Relaxed crystal structures

Pt2Be (I4/mmm), relaxed in r2SCAN:
{"group": "I4/mmm", "cell": {"a": 2.749, "c": 10.059}, "sites": [["Be", "2a", 0, 0, 0], ["Pt", "4e", 0, 0, 0.3571]]}

PaPt2 (I4/mmm), relaxed in r2SCAN:
{"group": "I4/mmm", "cell": {"a": 3.655, "c": 8.86}, "sites": [["Pa", "2a", 0, 0, 0], ["Pt", "4e", 0, 0, 0.3365]]}

TaPt2 (I4/mmm), relaxed in r2SCAN:
{"group": "I4/mmm", "cell": {"a": 3.388, "c": 8.442}, "sites": [["Ta", "2a", 0, 0, 0], ["Pt", "4e", 0, 0, 0.3382]]}

NbPt2 (I4/mmm), relaxed in r2SCAN:
{"group": "I4/mmm", "cell": {"a": 3.4, "c": 8.426}, "sites": [["Nb", "2a", 0, 0, 0], ["Pt", "4e", 0, 0, 0.3374]]}
